Relaxed structures from a DFT study of S on Ir's site at the coherent twin boundary on (111) in Ir (Fm-3m)

They can include metastable forms and reference structures, such as a clean host or a free molecule. Learned potentials proposed many of the starting structures, and made any amorphous part.

A guest at one site (Ir191S), relaxed in r2SCAN:
192
Lattice="8.1569 -4.7094 0 0 9.4187 0 0 0 35.5277" pbc="T T T"
Ir 4.078 -2.355 -0.003
Ir 6.792 -2.345 -0.003
S 0 0 -0.003
Ir 2.73 0 -0.003
Ir 5.438 0 -0.003
Ir 6.792 2.345 -0.003
Ir 1.365 2.364 -0.003
Ir 4.078 2.355 -0.003
Ir 0 4.709 -0.003
Ir 2.719 4.709 -0.003
Ir 5.427 4.709 -0.003
Ir 1.365 7.055 -0.003
Ir 5.453 -3.148 2.207
Ir 1.369 -0.791 2.237
Ir 4.08 -0.785 2.219
Ir 6.797 -0.783 2.219
Ir 0 1.581 2.237
Ir 2.704 1.561 2.207
Ir 5.437 1.569 2.219
Ir 1.36 3.926 2.219
Ir 4.077 3.924 2.219
Ir 6.788 3.919 2.237
Ir 0 6.297 2.207
Ir 2.72 6.278 2.219
Ir 6.797 -3.924 4.445
Ir 2.724 -1.573 4.45
Ir 5.441 -1.57 4.439
Ir 1.36 0.785 4.445
Ir 4.076 0.783 4.439
Ir 6.797 0.788 4.439
Ir 0 3.145 4.45
Ir 2.716 3.139 4.439
Ir 5.433 3.137 4.45
Ir 1.36 5.497 4.439
Ir 4.08 5.492 4.439
Ir 0 7.849 4.445
Ir 4.076 -2.353 6.644
Ir 4.081 2.356 6.644
Ir 0 4.707 6.644
Ir 6.797 -2.356 6.654
Ir 0 0 6.651
Ir 2.718 0.001 6.654
Ir 5.438 0 6.651
Ir 1.36 2.353 6.654
Ir 6.799 2.355 6.654
Ir 2.719 4.709 6.651
Ir 5.439 4.711 6.654
Ir 1.358 7.064 6.654
Ir 5.438 -3.139 8.878
Ir 1.359 -0.785 8.88
Ir 4.079 -0.786 8.88
Ir 6.798 -0.784 8.88
Ir 0 1.569 8.88
Ir 2.719 1.57 8.878
Ir 5.437 1.57 8.88
Ir 1.359 3.925 8.88
Ir 4.078 3.924 8.88
Ir 6.798 3.925 8.88
Ir 0 6.279 8.878
Ir 2.72 6.279 8.88
Ir 4.079 -2.355 11.108
Ir 6.798 -2.354 11.11
Ir 0 0 11.109
Ir 2.719 -0.001 11.11
Ir 5.438 0 11.108
Ir 1.359 2.355 11.11
Ir 4.078 2.355 11.108
Ir 6.797 2.355 11.11
Ir 0 4.71 11.108
Ir 2.719 4.709 11.108
Ir 5.438 4.709 11.11
Ir 1.36 7.064 11.11
Ir 6.798 -3.925 13.317
Ir 2.719 -1.57 13.318
Ir 5.437 -1.57 13.317
Ir 1.359 0.785 13.317
Ir 4.079 0.785 13.317
Ir 6.797 0.784 13.317
Ir 0 3.14 13.318
Ir 2.72 3.14 13.317
Ir 5.438 3.139 13.318
Ir 1.359 5.494 13.317
Ir 4.078 5.495 13.317
Ir 0 7.849 13.317
Ir 5.438 -3.14 15.54
Ir 1.36 -0.785 15.54
Ir 4.078 -0.785 15.541
Ir 6.798 -0.785 15.541
Ir 0 1.57 15.54
Ir 2.719 1.57 15.54
Ir 5.438 1.57 15.541
Ir 1.359 3.925 15.541
Ir 4.078 3.924 15.541
Ir 6.797 3.924 15.54
Ir 0 6.279 15.54
Ir 2.719 6.279 15.541
Ir 4.078 -2.355 17.76
Ir 6.797 -2.355 17.76
Ir 0 0 17.76
Ir 2.719 0 17.76
Ir 5.438 0 17.76
Ir 1.36 2.355 17.76
Ir 4.078 2.355 17.76
Ir 6.797 2.355 17.76
Ir 0 4.709 17.76
Ir 2.719 4.709 17.76
Ir 5.438 4.709 17.76
Ir 1.36 7.064 17.76
Ir 6.797 -3.924 19.98
Ir 2.719 -1.57 19.98
Ir 5.438 -1.57 19.98
Ir 1.36 0.785 19.98
Ir 4.078 0.785 19.98
Ir 6.798 0.785 19.98
Ir 0 3.139 19.98
Ir 2.719 3.139 19.98
Ir 5.438 3.14 19.98
Ir 1.359 5.494 19.98
Ir 4.078 5.495 19.98
Ir 0 7.849 19.98
Ir 5.438 -3.139 22.203
Ir 1.359 -0.785 22.203
Ir 4.079 -0.785 22.204
Ir 6.797 -0.784 22.204
Ir 0 1.57 22.203
Ir 2.719 1.57 22.203
Ir 5.437 1.57 22.204
Ir 1.359 3.925 22.204
Ir 4.078 3.924 22.204
Ir 6.798 3.925 22.203
Ir 0 6.279 22.203
Ir 2.72 6.279 22.204
Ir 4.078 -2.355 24.413
Ir 6.797 -2.355 24.411
Ir 0 0 24.412
Ir 2.719 0.001 24.411
Ir 5.438 0 24.413
Ir 1.36 2.355 24.411
Ir 4.079 2.355 24.413
Ir 6.798 2.354 24.411
Ir 0 4.709 24.413
Ir 2.719 4.709 24.413
Ir 5.438 4.71 24.411
Ir 1.359 7.064 24.411
Ir 6.798 -3.925 26.64
Ir 2.719 -1.57 26.642
Ir 5.437 -1.57 26.641
Ir 1.359 0.785 26.64
Ir 4.079 0.786 26.641
Ir 6.798 0.784 26.641
Ir 0 3.14 26.642
Ir 2.72 3.139 26.641
Ir 5.438 3.139 26.642
Ir 1.359 5.494 26.641
Ir 4.078 5.495 26.641
Ir 0 7.849 26.64
Ir 4.081 -2.356 28.877
Ir 6.799 -2.355 28.867
Ir 0 0 28.87
Ir 2.718 -0.001 28.867
Ir 5.438 0 28.869
Ir 1.358 2.355 28.867
Ir 4.076 2.353 28.877
Ir 6.797 2.356 28.867
Ir 0 4.712 28.877
Ir 2.719 4.709 28.869
Ir 5.439 4.708 28.867
Ir 1.36 7.065 28.867
Ir 5.433 -3.137 31.071
Ir 1.36 -0.785 31.076
Ir 4.076 -0.783 31.082
Ir 6.797 -0.788 31.082
Ir 0 1.57 31.076
Ir 2.724 1.573 31.071
Ir 5.441 1.57 31.082
Ir 1.36 3.922 31.082
Ir 4.08 3.927 31.082
Ir 6.797 3.924 31.076
Ir 0 6.274 31.071
Ir 2.716 6.28 31.082
Ir 6.788 -3.919 33.283
Ir 2.704 -1.561 33.314
Ir 5.437 -1.569 33.302
Ir 1.369 0.791 33.283
Ir 4.08 0.785 33.302
Ir 6.797 0.783 33.302
Ir 0 3.122 33.314
Ir 2.72 3.141 33.302
Ir 5.453 3.148 33.314
Ir 1.36 5.492 33.302
Ir 4.077 5.495 33.302
Ir 0 7.838 33.283

A guest at one site (Ir191S), relaxed in r2SCAN:
192
Lattice="8.1569 -4.7094 0 0 9.4187 0 0 0 35.5277" pbc="T T T"
Ir 5.439 -0.003 -0.003
Ir 2.718 4.709 -0.003
Ir 4.077 -0.786 2.213
Ir 6.792 -0.785 2.21
Ir -0.001 1.567 2.212
Ir 2.719 1.568 2.215
Ir 5.433 1.566 2.214
Ir 8.155 1.567 2.211
Ir 1.359 3.921 2.213
Ir 4.074 3.92 2.214
Ir 6.79 3.919 2.221
Ir 2.718 6.272 2.21
Ir 5.435 6.277 2.211
Ir 1.358 8.633 2.212
Ir 6.799 -3.922 4.438
Ir 5.433 -1.569 4.438
Ir 8.141 -1.567 4.416
Ir 1.357 0.782 4.426
Ir 4.075 0.778 4.442
Ir 6.795 0.785 4.438
Ir 2.713 3.138 4.442
Ir 5.444 3.142 4.423
Ir 1.359 5.488 4.438
Ir 4.078 5.49 4.438
Ir 0.004 7.848 4.438
Ir 2.714 7.832 4.416
Ir 4.08 -2.354 6.646
Ir 6.789 -2.35 6.637
Ir 2.739 -0.01 6.644
Ir 1.362 2.375 6.644
Ir 6.8 2.355 6.648
Ir 0.002 4.709 6.646
Ir 5.441 4.709 6.648
Ir 8.142 4.699 6.638
Ir 1.36 7.052 6.637
Ir 5.438 0.015 6.668
Ir 4.117 2.376 6.653
Ir 2.733 4.7 6.668
S 2.277 1.314 8.525
Ir 8.141 -3.11 8.898
Ir 4.123 -0.804 8.897
Ir 6.79 -0.802 8.882
Ir 5.461 1.564 8.887
Ir 8.151 1.574 8.879
Ir 4.086 3.945 8.887
Ir 6.78 3.913 8.883
Ir 1.366 3.971 8.897
Ir 2.702 6.279 8.882
Ir 5.44 6.27 8.879
Ir 1.378 8.603 8.898
Ir 4.078 -2.355 11.111
Ir 6.799 -2.355 11.119
Ir 0.017 0.009 11.116
Ir 2.733 0.001 11.129
Ir 5.424 0.018 11.102
Ir 1.369 2.365 11.129
Ir 4.083 2.356 11.097
Ir 6.798 2.358 11.114
Ir 0.001 4.708 11.111
Ir 2.729 4.686 11.102
Ir 5.442 4.706 11.114
Ir 1.361 7.064 11.119
Ir 6.803 -3.921 13.32
Ir 5.437 -1.568 13.319
Ir 8.151 -1.564 13.332
Ir 1.366 0.787 13.322
Ir 4.082 0.787 13.317
Ir 6.798 0.79 13.322
Ir 2.723 3.139 13.317
Ir 5.447 3.144 13.331
Ir 1.361 5.491 13.319
Ir 4.084 5.491 13.322
Ir 2.722 7.84 13.332
Ir 0.007 7.85 13.32
Ir 5.442 -3.139 15.546
Ir 1.363 -0.783 15.548
Ir 4.081 -0.783 15.548
Ir 6.804 -0.787 15.534
Ir 0.005 1.57 15.548
Ir 2.723 1.571 15.54
Ir 5.439 1.569 15.548
Ir 1.364 3.924 15.548
Ir 4.08 3.924 15.548
Ir 6.795 3.922 15.534
Ir 0.003 6.28 15.546
Ir 2.722 6.284 15.534
Ir 4.08 -2.355 17.764
Ir 6.799 -2.354 17.764
Ir 0.001 -0.001 17.761
Ir 2.722 0 17.764
Ir 5.442 -0.001 17.762
Ir 1.362 2.355 17.764
Ir 4.081 2.355 17.763
Ir 6.801 2.355 17.764
Ir 0.002 4.709 17.764
Ir 2.722 4.711 17.762
Ir 5.442 4.71 17.764
Ir 1.362 7.063 17.764
Ir 6.799 -3.924 19.982
Ir 2.721 -1.569 19.983
Ir 5.44 -1.57 19.982
Ir 1.363 0.785 19.985
Ir 4.079 0.786 19.985
Ir 6.8 0.785 19.982
Ir 0.003 3.139 19.983
Ir 2.721 3.138 19.985
Ir 5.439 3.139 19.982
Ir 1.361 5.494 19.982
Ir 4.081 5.494 19.982
Ir 0.002 7.849 19.982
Ir 5.44 -3.14 22.206
Ir 1.361 -0.785 22.206
Ir 4.08 -0.785 22.206
Ir 6.799 -0.785 22.203
Ir 0.001 1.569 22.206
Ir 2.721 1.57 22.205
Ir 5.44 1.569 22.206
Ir 1.361 3.924 22.206
Ir 4.08 3.925 22.206
Ir 6.799 3.924 22.203
Ir 0.002 6.279 22.206
Ir 2.721 6.278 22.203
Ir 4.079 -2.355 24.414
Ir 6.799 -2.355 24.413
Ir 0 -0.001 24.414
Ir 2.72 0 24.413
Ir 5.44 -0.001 24.414
Ir 1.361 2.354 24.413
Ir 4.079 2.354 24.413
Ir 6.799 2.354 24.414
Ir 0.001 4.709 24.414
Ir 2.72 4.71 24.414
Ir 5.439 4.709 24.414
Ir 1.361 7.064 24.413
Ir 6.798 -3.925 26.642
Ir 2.72 -1.57 26.642
Ir 5.439 -1.571 26.642
Ir 1.36 0.784 26.642
Ir 4.079 0.785 26.642
Ir 6.799 0.784 26.643
Ir 0.001 3.139 26.642
Ir 2.72 3.138 26.642
Ir 5.439 3.139 26.642
Ir 1.36 5.493 26.642
Ir 4.08 5.494 26.643
Ir 0.001 7.848 26.642
Ir 6.797 -2.356 28.871
Ir 2.719 -0.002 28.871
Ir 5.438 -0.002 28.871
Ir 1.359 2.353 28.871
Ir 4.078 2.353 28.872
Ir 6.797 2.353 28.871
Ir 0 4.708 28.871
Ir 2.719 4.708 28.871
Ir 5.438 4.708 28.871
Ir 1.359 7.062 28.871
Ir 4.078 7.062 28.871
Ir -0.001 9.417 28.871
Ir 4.078 -0.786 31.079
Ir 6.797 -0.786 31.079
Ir -0.001 1.568 31.08
Ir 2.718 1.568 31.076
Ir 5.438 1.568 31.079
Ir 1.36 3.923 31.079
Ir 4.078 3.923 31.079
Ir 6.797 3.923 31.079
Ir 0 6.278 31.079
Ir 2.719 6.277 31.079
Ir 5.438 6.278 31.079
Ir 1.359 8.632 31.08
Ir 5.437 -1.571 33.301
Ir 1.361 0.785 33.3
Ir 4.077 0.784 33.302
Ir 6.797 0.784 33.302
Ir 0 3.137 33.301
Ir 2.719 3.137 33.302
Ir 5.438 3.138 33.302
Ir 1.359 5.492 33.301
Ir 4.078 5.492 33.302
Ir 6.797 5.493 33.302
Ir 0 7.847 33.302
Ir 2.718 7.848 33.301
Ir 6.796 -2.357 35.521
Ir 2.717 -0.002 35.521
Ir 8.156 -0.002 35.518
Ir 1.358 2.352 35.521
Ir 4.077 2.353 35.521
Ir 6.798 2.354 35.521
Ir 5.438 4.708 35.521
Ir 8.155 4.707 35.523
Ir 1.358 7.062 35.521
Ir 4.077 7.062 35.518

A guest at one site (Ir191S), relaxed in r2SCAN:
192
Lattice="8.1569 -4.7094 0 0 9.4187 0 0 0 35.5277" pbc="T T T"
Ir 4.071 2.349 -0.001
Ir 8.151 -3.141 2.215
Ir 4.076 -0.787 2.214
Ir 6.797 -0.79 2.216
Ir 2.722 1.57 2.199
Ir 5.44 1.568 2.212
Ir 8.153 1.554 2.193
Ir 1.358 3.921 2.214
Ir 4.08 3.925 2.212
Ir 6.793 3.921 2.196
Ir 2.716 6.278 2.216
Ir 5.424 6.281 2.193
Ir 1.356 8.627 2.215
Ir 6.793 -3.906 4.42
Ir 5.439 -1.572 4.437
Ir 1.401 0.807 4.425
Ir 4.081 0.782 4.439
Ir 6.795 0.771 4.428
Ir 2.719 3.141 4.439
Ir 5.42 3.128 4.424
Ir 1.359 5.494 4.437
Ir 4.066 5.497 4.428
Ir 0.015 7.834 4.42
Ir 2.718 -1.558 4.46
Ir 0.011 3.131 4.46
S 7.736 4.465 6.297
Ir 5.431 -0.003 6.647
Ir 4.06 2.343 6.65
Ir 2.714 4.702 6.647
Ir 6.811 -2.324 6.676
Ir 2.724 0 6.659
Ir 8.137 0.001 6.656
Ir 6.802 2.343 6.662
Ir 1.363 2.356 6.659
Ir 5.431 4.717 6.662
Ir 4.07 7.044 6.656
Ir 1.394 7.058 6.676
Ir 5.465 -3.143 8.884
Ir 1.372 -0.782 8.892
Ir 4.082 -0.784 8.882
Ir 6.8 -0.782 8.885
Ir 0.011 1.577 8.892
Ir 2.704 1.559 8.869
Ir 5.445 1.571 8.879
Ir 1.363 3.925 8.882
Ir 4.084 3.928 8.879
Ir 6.795 3.922 8.93
Ir 0.012 6.302 8.884
Ir 2.724 6.278 8.885
Ir 4.085 -2.353 11.113
Ir 6.803 -2.351 11.117
Ir 0.011 0.005 11.087
Ir 2.727 0.004 11.116
Ir 5.442 0.003 11.11
Ir 1.368 2.357 11.116
Ir 4.084 2.356 11.108
Ir 6.806 2.352 11.119
Ir 0.006 4.711 11.113
Ir 2.725 4.709 11.11
Ir 5.441 4.716 11.119
Ir 1.367 7.064 11.117
Ir 6.804 -3.924 13.321
Ir 2.725 -1.569 13.324
Ir 5.444 -1.568 13.318
Ir 1.363 0.785 13.32
Ir 4.081 0.786 13.318
Ir 6.803 0.787 13.319
Ir 0.005 3.142 13.324
Ir 2.723 3.139 13.318
Ir 5.442 3.14 13.324
Ir 1.365 5.497 13.318
Ir 4.085 5.495 13.319
Ir 0.005 7.852 13.321
Ir 5.442 -3.138 15.543
Ir 1.364 -0.784 15.542
Ir 4.084 -0.783 15.543
Ir 6.801 -0.784 15.544
Ir 0.005 1.571 15.542
Ir 2.724 1.571 15.544
Ir 5.442 1.57 15.543
Ir 1.365 3.926 15.543
Ir 4.082 3.926 15.543
Ir 6.801 3.925 15.542
Ir 0.004 6.279 15.543
Ir 2.723 6.28 15.544
Ir 4.083 -2.355 17.76
Ir 6.801 -2.355 17.764
Ir 0.004 0.001 17.762
Ir 2.722 0.001 17.763
Ir 5.442 0.001 17.761
Ir 1.363 2.355 17.763
Ir 4.082 2.355 17.761
Ir 6.801 2.356 17.764
Ir 0.004 4.711 17.76
Ir 2.723 4.71 17.761
Ir 5.442 4.71 17.764
Ir 1.363 7.065 17.764
Ir 6.8 -3.924 19.981
Ir 2.722 -1.57 19.982
Ir 5.441 -1.569 19.982
Ir 1.363 0.785 19.982
Ir 4.082 0.785 19.982
Ir 6.8 0.785 19.982
Ir 0.003 3.14 19.982
Ir 2.722 3.14 19.982
Ir 5.441 3.14 19.981
Ir 1.363 5.494 19.982
Ir 4.081 5.494 19.982
Ir 0.003 7.849 19.981
Ir 5.441 -3.14 22.204
Ir 1.362 -0.785 22.205
Ir 4.081 -0.785 22.204
Ir 6.8 -0.785 22.204
Ir 0.002 1.569 22.205
Ir 2.721 1.569 22.204
Ir 5.44 1.57 22.204
Ir 1.362 3.924 22.204
Ir 4.081 3.924 22.204
Ir 6.8 3.925 22.204
Ir 0.003 6.279 22.204
Ir 2.722 6.279 22.204
Ir 4.08 -2.355 24.412
Ir 6.799 -2.355 24.412
Ir 0.002 -0.001 24.411
Ir 2.721 -0.001 24.412
Ir 5.439 -0.001 24.412
Ir 1.361 2.354 24.412
Ir 4.08 2.354 24.411
Ir 6.799 2.354 24.412
Ir 0.002 4.709 24.412
Ir 2.721 4.709 24.412
Ir 5.439 4.709 24.412
Ir 1.361 7.063 24.412
Ir 6.799 -3.926 26.64
Ir 2.72 -1.571 26.641
Ir 5.439 -1.571 26.64
Ir 1.36 0.784 26.64
Ir 4.079 0.784 26.64
Ir 6.798 0.784 26.641
Ir 0.001 3.139 26.641
Ir 2.72 3.138 26.64
Ir 5.438 3.138 26.641
Ir 1.36 5.493 26.64
Ir 4.079 5.493 26.641
Ir 0.001 7.848 26.64
Ir 6.798 -2.356 28.869
Ir 2.719 -0.002 28.869
Ir 5.438 -0.001 28.869
Ir 1.359 2.353 28.869
Ir 4.079 2.353 28.869
Ir 6.797 2.353 28.869
Ir 0 4.708 28.869
Ir 2.719 4.708 28.869
Ir 5.438 4.708 28.869
Ir 1.36 7.063 28.869
Ir 4.078 7.063 28.869
Ir 0 9.417 28.867
Ir 4.078 -0.786 31.077
Ir 6.797 -0.788 31.077
Ir 0 1.567 31.077
Ir 2.719 1.568 31.076
Ir 5.438 1.568 31.078
Ir 1.359 3.922 31.077
Ir 4.078 3.923 31.078
Ir 6.799 3.924 31.074
Ir -0.001 6.278 31.076
Ir 2.718 6.278 31.077
Ir 5.438 6.277 31.076
Ir 1.359 8.633 31.077
Ir 5.436 -1.573 33.297
Ir 8.155 -1.571 33.302
Ir 1.358 0.782 33.299
Ir 4.078 0.783 33.299
Ir 6.796 0.783 33.299
Ir 2.719 3.137 33.299
Ir 5.436 3.137 33.3
Ir 8.155 3.137 33.299
Ir 1.357 5.492 33.297
Ir 4.077 5.491 33.299
Ir 6.796 5.491 33.299
Ir 2.718 7.846 33.302
Ir 6.796 -2.357 35.519
Ir 2.716 -0.004 35.518
Ir 5.435 -0.005 35.518
Ir 8.155 -0.007 35.516
Ir 1.356 2.352 35.518
Ir 6.794 2.352 35.516
Ir 2.715 4.707 35.518
Ir 5.435 4.706 35.516
Ir 1.358 7.061 35.519
Ir 4.073 7.064 35.516
Ir 0 9.417 35.519

A guest at one site (Ir191S), relaxed in r2SCAN:
192
Lattice="8.1569 -4.7094 0 0 9.4187 0 0 0 35.5277" pbc="T T T"
Ir 5.44 -3.139 2.214
Ir 8.139 -3.145 2.195
Ir 4.068 -0.791 2.235
Ir 6.788 -0.777 2.206
Ir 2.738 1.564 2.195
Ir 5.437 1.57 2.214
Ir 8.156 1.569 2.216
Ir 1.36 3.947 2.199
Ir 4.089 3.932 2.206
Ir 6.809 3.918 2.235
Ir 2.721 6.279 2.216
Ir 1.36 8.591 2.204
S 1.36 1.274 4.07
Ir 5.451 -1.554 4.447
Ir 6.8 0.792 4.441
Ir 8.155 3.133 4.449
Ir 5.426 3.155 4.447
Ir 1.36 5.511 4.441
Ir 4.077 5.501 4.441
Ir 2.722 7.842 4.449
Ir 8.147 -1.569 4.454
Ir 4.1 0.757 4.465
Ir 2.73 3.14 4.454
Ir 6.777 5.467 4.465
Ir 0 4.705 6.649
Ir 2.72 4.705 6.649
Ir 1.36 7.082 6.64
Ir 6.81 -2.381 6.654
Ir 2.714 -0.013 6.662
Ir 5.44 -0.008 6.655
Ir 1.36 2.335 6.701
Ir 4.067 2.328 6.654
Ir 6.798 2.352 6.651
Ir 5.437 4.701 6.655
Ir 4.079 7.061 6.651
Ir 0.006 9.406 6.662
Ir 4.078 -0.79 8.895
Ir 6.803 -0.791 8.881
Ir -0.001 1.564 8.889
Ir 2.721 1.564 8.889
Ir 5.437 1.562 8.882
Ir 8.155 1.566 8.877
Ir 1.36 3.925 8.898
Ir 4.074 3.918 8.881
Ir 6.799 3.919 8.895
Ir 2.722 6.275 8.877
Ir 5.44 6.272 8.882
Ir 1.36 8.625 8.886
Ir 6.798 -2.358 11.114
Ir 2.721 -0.004 11.113
Ir 5.439 -0.007 11.11
Ir 1.36 2.353 11.117
Ir 4.079 2.351 11.114
Ir 6.796 2.352 11.11
Ir 0.002 4.708 11.112
Ir 2.718 4.708 11.112
Ir 5.438 4.703 11.11
Ir 1.36 7.059 11.111
Ir 4.081 7.061 11.11
Ir 0 9.415 11.113
Ir 5.437 -1.573 13.321
Ir 1.36 0.781 13.32
Ir 4.08 0.782 13.321
Ir 6.798 0.782 13.318
Ir 0 3.137 13.321
Ir 2.72 3.137 13.321
Ir 5.44 3.136 13.321
Ir 1.36 5.491 13.32
Ir 4.079 5.491 13.318
Ir 6.797 5.491 13.321
Ir 0.001 7.845 13.321
Ir 2.719 7.845 13.321
Ir 4.079 -0.788 15.543
Ir 6.798 -0.788 15.542
Ir 0 1.567 15.543
Ir 2.72 1.567 15.543
Ir 5.438 1.567 15.543
Ir 1.36 3.923 15.543
Ir 4.079 3.921 15.542
Ir 6.798 3.921 15.543
Ir 0.001 6.277 15.543
Ir 2.719 6.277 15.543
Ir 5.439 6.277 15.543
Ir 1.36 8.631 15.543
Ir 6.798 -2.357 17.762
Ir 2.72 -0.002 17.762
Ir 5.439 -0.002 17.762
Ir 1.36 2.353 17.762
Ir 4.079 2.353 17.762
Ir 6.798 2.353 17.762
Ir 0 4.707 17.762
Ir 2.72 4.707 17.762
Ir 5.438 4.708 17.762
Ir 1.36 7.062 17.762
Ir 4.079 7.062 17.762
Ir 0 9.417 17.762
Ir 6.798 -3.925 19.981
Ir 2.719 -1.571 19.981
Ir 5.438 -1.571 19.981
Ir 1.36 0.784 19.982
Ir 4.079 0.784 19.981
Ir 6.798 0.784 19.981
Ir 0.001 3.139 19.981
Ir 2.72 3.139 19.981
Ir 5.439 3.138 19.981
Ir 1.36 5.493 19.981
Ir 4.079 5.493 19.981
Ir 0.001 7.848 19.981
Ir 5.438 -3.14 22.203
Ir 1.36 -0.786 22.203
Ir 4.079 -0.786 22.204
Ir 6.798 -0.785 22.203
Ir 0 1.569 22.203
Ir 2.72 1.569 22.203
Ir 5.439 1.57 22.203
Ir 1.36 3.924 22.204
Ir 4.079 3.924 22.203
Ir 6.798 3.924 22.204
Ir 0.001 6.279 22.203
Ir 2.72 6.279 22.203
Ir 4.079 -2.355 24.411
Ir 6.798 -2.354 24.411
Ir 0.001 0.001 24.411
Ir 2.719 0.001 24.411
Ir 5.439 0 24.411
Ir 1.36 2.355 24.411
Ir 4.079 2.355 24.411
Ir 6.798 2.355 24.411
Ir 0.001 4.71 24.411
Ir 2.719 4.71 24.411
Ir 5.438 4.709 24.411
Ir 1.36 7.064 24.411
Ir 6.798 -3.924 26.639
Ir 2.719 -1.568 26.639
Ir 5.438 -1.568 26.64
Ir 1.36 0.787 26.637
Ir 4.079 0.786 26.639
Ir 6.798 0.786 26.64
Ir 0.001 3.141 26.64
Ir 2.72 3.141 26.64
Ir 5.439 3.141 26.64
Ir 1.36 5.495 26.64
Ir 4.079 5.496 26.64
Ir 0.001 7.85 26.639
Ir 4.079 -2.353 28.868
Ir 6.798 -2.353 28.867
Ir 0.001 0.002 28.869
Ir 2.719 0.002 28.869
Ir 5.438 0.002 28.868
Ir 1.36 2.355 28.866
Ir 4.079 2.357 28.867
Ir 6.798 2.357 28.868
Ir 0.001 4.711 28.869
Ir 2.719 4.711 28.869
Ir 5.439 4.711 28.868
Ir 1.36 7.065 28.868
Ir 5.439 -3.136 31.073
Ir 1.36 -0.781 31.075
Ir 4.08 -0.783 31.079
Ir 6.798 -0.782 31.076
Ir 0.001 1.573 31.075
Ir 2.719 1.573 31.075
Ir 5.438 1.573 31.073
Ir 1.36 3.928 31.076
Ir 4.079 3.928 31.076
Ir 6.797 3.927 31.079
Ir 0.001 6.281 31.076
Ir 2.719 6.281 31.076
Ir 6.798 -3.921 33.298
Ir 2.72 -1.565 33.298
Ir 5.434 -1.564 33.295
Ir 1.36 0.787 33.299
Ir 4.079 0.788 33.298
Ir 6.797 0.79 33.298
Ir 0.001 3.144 33.296
Ir 2.719 3.144 33.296
Ir 5.443 3.145 33.295
Ir 1.36 5.504 33.306
Ir 4.08 5.499 33.298
Ir 0 7.854 33.298
Ir 8.154 -4.704 35.521
Ir 4.078 -2.352 35.522
Ir 6.787 -2.343 35.499
Ir 2.723 0.006 35.521
Ir 5.436 0.003 35.524
Ir 8.156 0 35.52
Ir 1.36 2.361 35.501
Ir 4.09 2.366 35.499
Ir 6.799 2.357 35.522
Ir 2.721 4.709 35.52
Ir 5.441 4.713 35.524
Ir 1.36 7.061 35.507
